Relaxed structures from a DFT study of Si on Ge's site in Ge (Fd-3m); at the measured lattice

They can include metastable forms, forms that only their symmetry keeps from distorting, and reference structures, such as a clean host or a free molecule. Many lattices were held, and may come from another functional. Learned potentials proposed many of the starting structures, and made any amorphous part.

A supercell with the defect (63 Ge and 1 Si atoms), relaxed in r2SCAN:
64
Lattice="-11.3141 0.0001 0 -0.0001 11.3155 0 0 0 -11.3156" pbc="T T T"
Ge -10.631 0.683 -10.629
Ge -4.951 0.706 -10.607
Ge -7.782 3.533 -10.608
Ge -2.122 3.535 -10.608
Ge -10.608 6.364 -10.607
Ge -4.946 6.369 -10.609
Ge -7.779 9.193 -10.608
Ge -2.093 9.223 -10.637
Ge -6.364 2.122 -9.194
Ge -0.708 2.114 -9.202
Ge -9.193 4.95 -9.194
Ge -3.535 4.951 -9.194
Ge -6.363 7.78 -9.194
Ge -0.706 7.789 -9.203
Ge -9.2 10.607 -9.202
Ge -3.527 10.609 -9.203
Ge -7.784 0.705 -7.783
Ge -2.123 0.706 -7.779
Ge -10.609 3.531 -7.783
Ge -4.951 3.535 -7.779
Ge -7.779 6.364 -7.779
Ge -2.121 6.369 -7.784
Ge -10.608 9.192 -7.779
Ge -4.946 9.194 -7.784
Ge -9.193 2.121 -6.365
Ge -3.535 2.122 -6.364
Ge -6.364 4.951 -6.365
Ge -0.706 4.952 -6.366
Ge -9.193 7.78 -6.364
Ge -3.535 7.78 -6.366
Ge -6.363 10.609 -6.366
Ge -0.707 10.609 -6.365
Ge -2.123 9.193 -4.95
Ge -10.608 0.706 -4.949
Ge -4.947 0.705 -4.945
Ge -7.779 3.535 -4.95
Ge -2.122 3.533 -4.947
Ge -10.609 6.368 -4.945
Ge -4.951 6.364 -4.95
Ge -7.782 9.193 -4.947
Ge -6.364 2.121 -3.536
Ge -0.709 2.116 -3.53
Ge -9.193 4.951 -3.536
Ge -3.535 4.95 -3.536
Ge -6.365 7.78 -3.536
Ge -0.709 7.787 -3.528
Ge -9.198 10.606 -3.53
Ge -3.528 10.607 -3.529
Ge -7.781 0.706 -2.121
Ge -2.101 0.684 -2.098
Ge -10.608 3.534 -2.121
Ge -4.947 3.531 -2.12
Ge -7.784 6.368 -2.12
Ge -2.123 6.364 -2.121
Ge -10.631 9.215 -2.098
Ge -4.951 9.192 -2.121
Ge -9.198 2.116 -0.705
Ge -3.528 2.115 -0.706
Ge -6.363 4.952 -0.708
Ge -0.706 4.951 -0.708
Ge -9.2 7.788 -0.706
Ge -3.526 7.789 -0.708
Ge -6.364 10.609 -0.708
Si -0.702 10.615 -0.713

A supercell with the defect (63 Ge and 1 Si atoms), relaxed in HSE06:
64
Lattice="-11.3141 0.0001 0 -0.0001 11.3155 0 0 0 -11.3156" pbc="T T T"
Ge -10.631 0.683 -10.629
Ge -4.951 0.706 -10.607
Ge -7.782 3.533 -10.608
Ge -2.122 3.535 -10.608
Ge -10.608 6.364 -10.607
Ge -4.946 6.369 -10.609
Ge -7.779 9.193 -10.608
Ge -2.093 9.223 -10.637
Ge -6.364 2.122 -9.194
Ge -0.708 2.114 -9.202
Ge -9.193 4.95 -9.194
Ge -3.535 4.951 -9.194
Ge -6.363 7.78 -9.194
Ge -0.706 7.789 -9.203
Ge -9.2 10.607 -9.202
Ge -3.527 10.609 -9.203
Ge -7.784 0.705 -7.783
Ge -2.123 0.706 -7.779
Ge -10.609 3.531 -7.783
Ge -4.951 3.535 -7.779
Ge -7.779 6.364 -7.779
Ge -2.121 6.369 -7.784
Ge -10.608 9.192 -7.779
Ge -4.946 9.194 -7.784
Ge -9.193 2.121 -6.365
Ge -3.535 2.122 -6.364
Ge -6.364 4.951 -6.365
Ge -0.706 4.952 -6.366
Ge -9.193 7.78 -6.364
Ge -3.535 7.78 -6.366
Ge -6.363 10.609 -6.366
Ge -0.707 10.609 -6.365
Ge -2.123 9.193 -4.95
Ge -10.608 0.706 -4.949
Ge -4.947 0.705 -4.945
Ge -7.779 3.535 -4.95
Ge -2.122 3.533 -4.947
Ge -10.609 6.368 -4.945
Ge -4.951 6.364 -4.95
Ge -7.782 9.193 -4.947
Ge -6.364 2.121 -3.536
Ge -0.709 2.116 -3.53
Ge -9.193 4.951 -3.536
Ge -3.535 4.95 -3.536
Ge -6.365 7.78 -3.536
Ge -0.709 7.787 -3.528
Ge -9.198 10.606 -3.53
Ge -3.528 10.607 -3.529
Ge -7.781 0.706 -2.121
Ge -2.101 0.684 -2.098
Ge -10.608 3.534 -2.121
Ge -4.947 3.531 -2.12
Ge -7.784 6.368 -2.12
Ge -2.123 6.364 -2.121
Ge -10.631 9.215 -2.098
Ge -4.951 9.192 -2.121
Ge -9.198 2.116 -0.705
Ge -3.528 2.115 -0.706
Ge -6.363 4.952 -0.708
Ge -0.706 4.951 -0.708
Ge -9.2 7.788 -0.706
Ge -3.526 7.789 -0.708
Ge -6.364 10.609 -0.708
Si -0.702 10.615 -0.713

A supercell with the defect (63 Ge and 1 Si atoms), relaxed in PBEsol:
64
Lattice="-11.3141 0.0001 0 -0.0001 11.3155 0 0 0 -11.3156" pbc="T T T"
Ge -10.63 0.684 -10.627
Ge -4.951 0.706 -10.607
Ge -7.782 3.533 -10.607
Ge -2.123 3.535 -10.608
Ge -10.608 6.364 -10.607
Ge -4.947 6.368 -10.608
Ge -7.779 9.193 -10.608
Ge -2.095 9.221 -10.635
Ge -6.364 2.122 -9.194
Ge -0.708 2.116 -9.201
Ge -9.193 4.951 -9.194
Ge -3.535 4.951 -9.194
Ge -6.364 7.78 -9.194
Ge -0.707 7.788 -9.202
Ge -9.199 10.608 -9.201
Ge -3.527 10.609 -9.202
Ge -7.783 0.706 -7.782
Ge -2.123 0.706 -7.779
Ge -10.609 3.531 -7.782
Ge -4.951 3.535 -7.778
Ge -7.78 6.363 -7.778
Ge -2.122 6.368 -7.783
Ge -10.608 9.192 -7.779
Ge -4.947 9.194 -7.783
Ge -9.192 2.122 -6.366
Ge -3.535 2.122 -6.365
Ge -6.364 4.951 -6.365
Ge -0.706 4.952 -6.366
Ge -9.192 7.78 -6.365
Ge -3.535 7.78 -6.366
Ge -6.363 10.61 -6.366
Ge -0.706 10.609 -6.366
Ge -2.123 9.193 -4.95
Ge -10.608 0.706 -4.948
Ge -4.948 0.706 -4.946
Ge -7.78 3.535 -4.95
Ge -2.123 3.533 -4.948
Ge -10.609 6.367 -4.946
Ge -4.951 6.363 -4.95
Ge -7.782 9.192 -4.948
Ge -6.364 2.122 -3.536
Ge -0.709 2.117 -3.531
Ge -9.193 4.951 -3.536
Ge -3.535 4.951 -3.536
Ge -6.364 7.78 -3.536
Ge -0.708 7.787 -3.53
Ge -9.197 10.606 -3.531
Ge -3.528 10.608 -3.53
Ge -7.781 0.706 -2.121
Ge -2.102 0.684 -2.098
Ge -10.608 3.534 -2.121
Ge -4.948 3.531 -2.12
Ge -7.784 6.367 -2.12
Ge -2.123 6.364 -2.121
Ge -10.631 9.213 -2.098
Ge -4.951 9.192 -2.121
Ge -9.197 2.117 -0.705
Ge -3.528 2.116 -0.706
Ge -6.363 4.952 -0.708
Ge -0.706 4.952 -0.708
Ge -9.199 7.787 -0.707
Ge -3.527 7.788 -0.708
Ge -6.363 10.609 -0.708
Si -0.701 10.614 -0.712

A supercell with the defect (63 Ge and 1 Si atoms), relaxed in RPBE:
64
Lattice="-11.3141 0.0001 0 -0.0001 11.3155 0 0 0 -11.3156" pbc="T T T"
Ge -10.634 0.68 -10.631
Ge -4.951 0.706 -10.607
Ge -7.782 3.532 -10.608
Ge -2.123 3.536 -10.608
Ge -10.608 6.364 -10.607
Ge -4.946 6.369 -10.609
Ge -7.779 9.193 -10.608
Ge -2.091 9.225 -10.639
Ge -6.364 2.122 -9.194
Ge -0.708 2.114 -9.202
Ge -9.193 4.951 -9.194
Ge -3.535 4.951 -9.194
Ge -6.364 7.78 -9.194
Ge -0.707 7.789 -9.203
Ge -9.2 10.608 -9.202
Ge -3.526 10.608 -9.203
Ge -7.784 0.706 -7.783
Ge -2.123 0.706 -7.779
Ge -10.609 3.531 -7.783
Ge -4.951 3.535 -7.779
Ge -7.78 6.364 -7.779
Ge -2.122 6.369 -7.783
Ge -10.608 9.192 -7.779
Ge -4.947 9.194 -7.783
Ge -9.193 2.122 -6.365
Ge -3.535 2.122 -6.365
Ge -6.364 4.951 -6.365
Ge -0.706 4.952 -6.366
Ge -9.193 7.78 -6.365
Ge -3.535 7.78 -6.366
Ge -6.363 10.61 -6.366
Ge -0.706 10.609 -6.366
Ge -2.123 9.193 -4.95
Ge -10.608 0.706 -4.948
Ge -4.947 0.706 -4.945
Ge -7.779 3.535 -4.95
Ge -2.123 3.532 -4.947
Ge -10.609 6.368 -4.945
Ge -4.951 6.364 -4.95
Ge -7.782 9.193 -4.947
Ge -6.364 2.122 -3.536
Ge -0.709 2.116 -3.53
Ge -9.193 4.951 -3.536
Ge -3.535 4.951 -3.536
Ge -6.364 7.78 -3.536
Ge -0.708 7.788 -3.529
Ge -9.199 10.606 -3.53
Ge -3.527 10.608 -3.529
Ge -7.781 0.706 -2.121
Ge -2.099 0.68 -2.095
Ge -10.608 3.534 -2.121
Ge -4.947 3.531 -2.12
Ge -7.784 6.368 -2.12
Ge -2.123 6.364 -2.121
Ge -10.634 9.217 -2.095
Ge -4.951 9.192 -2.121
Ge -9.199 2.116 -0.705
Ge -3.527 2.114 -0.707
Ge -6.363 4.952 -0.708
Ge -0.706 4.951 -0.708
Ge -9.2 7.788 -0.707
Ge -3.526 7.789 -0.707
Ge -6.363 10.609 -0.708
Si -0.702 10.614 -0.712
